Relaxed structures: amorphous Si90Al10 oxynitride with 85% N

A learned potential made each cell by melting and quenching, and DFT then relaxed it at 0 K.

A cell of the glass, with its volume free (Al4N48O8Si37), relaxed in r2SCAN+rVV10:
97
Lattice="10.2541 0 0 0 10.2541 0 0 0 10.2541" pbc="T T T"
Si 3.778 0.915 0.065
Si 3.676 8.087 0.122
N 0.685 0.907 0.248
N 4.425 9.599 0.396
N 6.775 3.617 0.498
N 9.469 8.078 0.684
N 2.096 8.22 0.742
Al 0.487 5.017 0.775
Si 6.091 9.44 0.756
N 4.442 6.689 0.876
Si 7.52 5.009 1.007
Al 7.509 2.041 1.077
N 4.198 3.937 1.241
N 3.075 1.578 1.503
N 6.519 0.595 1.566
N 9.128 4.826 1.644
Si 3.602 5.459 1.615
Si 1.449 1.092 1.75
N 1.935 5.32 1.911
N 6.702 8.378 2.124
Si 9.486 8.387 2.412
Si 3.781 2.769 2.458
Si 2.108 8.538 2.469
O 1.594 10.049 2.645
N 6.892 5.235 2.727
O 0.522 1.955 2.792
N 8.242 2.437 2.777
Si 7.183 9.924 2.832
N 8.917 9.986 2.828
Si 8.572 4.079 3.108
N 0.722 7.838 3.101
Si 7.09 7.028 3.176
N 3.546 8.354 3.249
N 5.29 2.717 3.31
Si 9.375 1.311 3.403
N 4.05 5.531 3.431
Si 2.189 4.937 3.533
N 8.715 7.236 3.529
Si 5.584 4.403 3.639
N 2.754 3.353 3.785
Si 4.392 7.184 3.879
N 6.572 0.096 4.376
Si 0.025 6.993 4.373
Si 5.448 1.472 4.495
N 5.961 7.173 4.486
N 1.01 5.498 4.593
N 8.98 4.134 4.768
N 3.772 1.154 4.882
N 9.267 1.126 5.188
N 6.119 4.483 5.21
Si 2.861 2.65 5.364
Si 7.638 0.685 5.64
O 6.586 2.04 5.637
Si 0.191 4.356 5.64
Si 6.155 6.048 5.8
N 1.16 2.887 5.852
Al 7.557 3.588 5.87
N 10.153 7.628 5.965
Si 3.296 10.173 6.043
N 1.594 0.155 6.205
Si 0.422 1.379 6.258
N 3.228 8.481 6.349
O 7.679 6.127 6.376
N 4.666 6.097 6.655
Al 1.298 8.612 6.766
N 3.791 3.119 6.886
Si 9.129 6.675 7
O 6.003 8.363 7.03
O 4.461 0.454 7.142
N 10.046 5.155 7.157
Si 4.466 7.735 7.229
N 7.683 0.197 7.294
O 8.143 2.891 7.35
Si 3.94 4.762 7.559
O 2.392 5.165 7.855
N 10.242 1.328 8.002
Si 3.983 1.757 7.999
Si 7.236 8.927 7.958
Si 8.415 1.525 8.171
N 8.506 7.718 8.216
Si 0.877 5.01 8.5
N 0.997 8.873 8.608
Si 1.178 0.268 8.938
N 2.725 0.985 8.929
N 4.347 7.503 8.894
N 4.954 4.769 8.977
N 4.878 2.005 9.474
N 0.642 3.717 9.644
N 0.613 6.236 9.624
Si 10.164 2.223 9.68
Si 5.353 6.296 9.693
N 6.979 8.975 9.652
N 8.517 1.779 9.817
Si 8.122 7.689 9.908
Si 0.722 7.866 9.987
Si 5.231 3.533 10.14
N 7.084 6.309 10.215

A cell of the glass, with its volume free (Al5N51O9Si39), relaxed in r2SCAN+rVV10:
104
Lattice="10.5947 0 0 0 10.5947 0 0 0 10.5947" pbc="T T T"
N 0.299 2.658 0.045
O 4.806 4.26 0.005
Si 6.414 7.654 0.124
Si 1.856 3.409 0.151
Si 7.452 2.526 0.308
N 6.788 6.031 0.529
N 10.163 10.422 0.763
N 3.224 6.29 1.072
Si 5.827 4.827 1.2
Si 10.24 1.638 1.259
Si 3.549 8.031 1.264
N 5.312 8.389 1.275
Si 8.918 8.788 1.311
N 2.738 9.934 1.402
N 6.798 3.516 1.526
N 8.599 1.877 1.563
N 2.394 3.672 1.777
Si 1.028 10.252 1.76
O 10.129 7.923 1.935
N 1.091 1.36 2.2
Si 3.275 5.064 2.27
O 4.891 4.977 2.532
N 7.737 8.911 2.516
Si 2.455 2.285 2.745
Si 7.732 2.828 2.722
Si 6.03 8.899 2.777
O 4.004 1.733 2.861
N 3.376 8.001 3.065
N 0.936 9.423 3.171
Si 2.648 9.529 3.295
O 5.398 10.304 3.31
Si 10.567 8.024 3.668
N 2.579 5.306 3.813
N 9.175 6.628 3.824
Si 5.294 1.243 3.879
N 6.875 1.889 3.902
N 8.432 3.823 3.889
Si 8.045 7.931 3.949
N 6.288 7.862 4.212
Si 2.706 6.94 4.265
O 2.24 2.596 4.424
Si 9.282 5.158 4.588
N 9.338 8.896 4.634
N 1.216 7.51 4.787
N 2.903 10.268 4.788
Si 1.843 4.246 4.976
Si 7.654 2.88 5.118
N 0.165 4.334 5.148
Si 3.037 1.216 5.46
N 4.678 1.638 5.462
Si 5.398 7.609 5.685
N 3.588 7.241 5.768
Al 2.126 8.795 5.894
N 6.457 3.636 6.043
Si 9.749 9.681 5.997
N 8.896 2.325 6.276
N 8.686 5.091 6.254
Si 9.826 3.801 6.542
N 2.607 4.434 6.477
N 5.936 6.316 6.565
O 5.849 8.928 6.649
N 0.672 9.88 6.571
Si 5.527 2.442 6.804
Si 7.059 5.049 6.821
N 8.372 10.188 6.764
N 2.3 1.476 6.95
Si 2.843 6.019 7.094
Si 8.314 1.165 7.427
Si 7.228 9.15 7.53
N 6.597 1.364 7.611
N 2.807 9.102 7.648
Si 1.81 0.027 7.66
Al 2.771 3.061 7.766
N 1.353 6.576 7.867
O 8.099 7.817 7.861
N 4.558 2.969 8.074
N 0.014 3.789 8.078
Si 5.538 6.275 8.279
N 6.776 5.152 8.504
N 3.865 5.919 8.469
Al 1.448 8.24 8.748
N 9.457 1.125 8.789
Si 0.427 5.405 8.768
Si 4.08 8.805 8.925
Si 5.936 0.567 9.035
O 7.002 9.938 8.955
N 10.334 8.786 9.137
Si 9.065 7.695 9.207
N 5.524 7.762 9.18
N 1.454 0.132 9.323
Si 9.842 2.766 9.284
N 4.426 10.417 9.35
N 9.58 6.083 9.402
Si 10.394 10.423 9.562
Si 4.697 2.873 9.759
N 8.387 3.392 9.814
Al 7.98 5.181 9.842
N 1.724 4.902 9.869
N 3.033 2.348 10.043
Si 2.956 6.163 9.969
N 2.904 8.002 10.031
N 6.019 1.787 10.249
Al 2.993 0.472 10.332
N 8.088 8.246 10.541

A cell of the glass, with its volume free (Al4N50O9Si39), relaxed in r2SCAN+rVV10:
102
Lattice="10.5962 0 0 0 10.5962 0 0 0 10.5962" pbc="T T T"
N 1.856 2.041 0.328
Si 6.768 5.547 0.341
Si 0.298 1.252 0.506
N 2.623 6.734 0.535
N 10.249 5.489 0.551
Si 3.062 8.358 0.552
Si 9.407 7.142 0.765
Si 4.524 3.844 1.01
Si 9.383 4.138 0.962
N 5.192 5.467 1.03
N 9.735 2.468 1.147
N 10.459 8.504 1.2
N 7.757 4.487 1.267
N 5.829 0.102 1.445
N 3.015 4.324 1.622
Si 3.598 5.949 1.678
N 0.845 0.373 1.886
N 5.586 2.855 1.973
Si 2.069 1.53 2.074
N 2.872 8.94 2.125
O 8.417 0.385 2.153
Al 1.005 9.244 2.377
Si 5.151 1.287 2.525
Si 6.911 3.789 2.574
Si 7.018 10.316 2.592
Si 9.115 1.759 2.66
N 9.14 7.005 2.697
O 7.149 8.767 2.919
N 3.519 1.357 3.001
N 1.243 2.701 3.025
Si 2.099 4.14 3
N 8.169 3.002 3.413
N 3.46 6.454 3.35
O 6.232 4.917 3.52
N 0.885 5.243 3.451
Si 10.593 6.707 3.58
Si 2.989 8.119 3.631
N 6.227 0.688 3.765
Si 8.212 7.941 3.827
N 1.071 8.124 3.911
O 9.937 1.223 4.003
N 3.322 3.846 4.259
Si 0.504 2.248 4.501
Si 3.342 2.161 4.618
Si 3.469 5.439 4.843
Si 6.41 5.634 4.945
N 3.768 8.825 4.897
N 7.367 7.065 5.025
N 9.116 9.051 4.983
Si 8.433 3.32 5.132
Si 0.521 4.962 5.167
N 9.969 6.204 5.152
N 10.201 3.47 5.336
Si 6.27 1.087 5.388
N 1.846 1.754 5.399
Al 0.462 8.792 5.583
N 4.613 1.59 5.7
O 7.553 2.054 5.742
N 4.905 5.876 5.666
N 7.654 4.697 5.784
N 2.022 5.501 5.889
Si 8.526 6.174 6.002
Si 8.338 9.658 6.312
Si 3.203 9.018 6.417
N 1.724 9.9 6.525
N 6.806 10.43 6.628
Si 1.583 0.955 6.899
N 0.554 7.614 6.99
Si 1.816 6.526 7.282
Si 4.689 6.45 7.291
O 0.071 1.211 7.397
Si 4.282 1.309 7.374
N 3.284 7.471 7.352
N 4.187 10.025 7.606
N 8.631 6.643 7.656
N 9.19 9.49 7.749
Al 5.855 9.155 7.868
N 2.736 1.721 8.019
O 4.451 4.954 7.959
N 6.022 7.34 7.952
Si 9.866 7.797 8.009
N 5.634 2.18 8.088
Si 6.948 1.119 8.312
Si 9.623 0.511 8.46
O 1.524 5.629 8.592
N 8.415 1.608 8.668
Si 5.34 3.878 8.797
Si 7.309 6.481 8.769
Si 3.408 9.773 9.225
O 6.418 10.31 9.226
N 6.67 4.903 9.295
N 10.317 7.64 9.618
Si 3.099 2.03 9.755
N 10.38 0.12 9.927
N 2.029 9.156 9.949
N 4.001 0.613 10.01
N 4.258 3.305 10.019
Al 1.108 6.193 10.164
N 4.516 8.784 10.226
Si 0.35 9.112 10.284
N 7.757 6.911 10.481
Si 5.296 10.267 10.553

A cell of the glass, with its volume free (Al4N50O9Si39), relaxed in r2SCAN+rVV10:
102
Lattice="10.2534 0 0 0 10.2534 0 0 0 10.2534" pbc="T T T"
N 6.72 1.276 0.135
O 5.193 3.622 0.592
O 3.116 2.07 0.651
O 2.634 9.654 0.701
Si 1.947 0.92 0.815
Si 1.74 5.258 0.927
N 8.137 3.7 1.2
Si 7.607 2.03 1.404
Si 9.734 6.991 1.355
Al 5.695 7.216 1.4
N 9.61 8.7 1.366
N 6.77 8.804 1.388
Si 3.903 3.222 1.534
O 0.685 4.098 1.501
N 3.193 4.755 1.621
N 1.166 6.725 1.621
N 8.726 0.715 1.901
Si 8.215 9.306 2.131
N 3.972 7.482 2.211
N 1.254 1.526 2.259
Si 7.723 4.951 2.311
N 6.074 5.681 2.502
O 4.783 0.116 2.635
N 8.682 6.398 2.561
Si 0.984 3.158 2.793
Si 2.171 7.399 2.812
Si 10.052 0.989 2.929
N 6.896 2.093 2.946
Al 4.022 5.708 3.034
Si 3.967 8.997 3.083
N 4.241 2.681 3.178
N 2.197 9.063 3.202
O 9.655 2.674 3.346
Si 5.423 1.436 3.409
O 8.289 8.891 3.692
Si 8.075 2.776 4.032
N 7.72 4.407 3.99
N 2.416 6.208 4.013
Si 8.474 7.315 4.062
N 1.89 3.568 4.171
Si 6.415 5.496 4.208
N 0.208 0.333 4.423
Si 1.785 9.908 4.647
Si 3.216 2.563 4.653
N 4.409 8.675 4.658
O 4.898 5.265 4.786
N 6.992 6.936 4.844
N 2.998 0.869 4.999
N 5.64 1.079 5.084
Si 1.885 5.083 5.192
N 9.731 7.101 5.162
N 8.312 1.75 5.343
Si 4.46 10.167 5.471
Si 9.643 0.787 5.857
N 1.707 8.789 5.947
N 3.676 3.441 6.147
N 0.457 4.565 6.133
Al 3.422 7.953 6.14
Si 6.773 1.803 6.151
Si 0.166 8.25 6.344
N 6.535 3.457 6.412
Si 9.637 5.89 6.411
Si 4.47 5.066 6.492
Si 6.895 6.967 6.548
N 2.872 5.96 6.559
N 9.318 9.572 6.673
N 4.457 9.439 6.943
N 0.337 1.599 6.996
N 8.02 5.725 6.982
N 5.337 6.594 7.127
O 7.151 8.369 7.293
Si 0.422 3.3 7.366
Si 7.667 4.133 7.467
N 0.154 6.951 7.482
N 7.111 0.979 7.64
Si 7.991 9.701 7.732
Si 3.532 3.011 7.849
N 9.233 3.705 8.212
Si 4.325 0.103 8.303
N 1.9 2.839 8.313
Si 1.325 1.177 8.39
N 4.694 1.822 8.394
N 4.111 4.618 8.431
Si 2.821 5.918 8.361
N 2.62 0.063 8.54
Si 5.079 7.552 8.729
N 3.324 7.54 8.813
Si 6.368 2.043 8.878
N 6.814 3.855 8.992
Si 0.294 6.753 9.125
N 5.349 9.249 9.311
N 1.566 5.559 9.446
N 8.304 9.531 9.389
N 0.741 8.384 9.459
Si 2.352 8.88 9.481
Si 5.439 4.732 9.645
Al 8.699 4.405 9.845
N 0.553 0.797 9.938
N 5.653 6.419 9.946
N 9.303 6.164 10.146
Si 9.88 9.532 10.113
Si 6.736 9.743 10.216
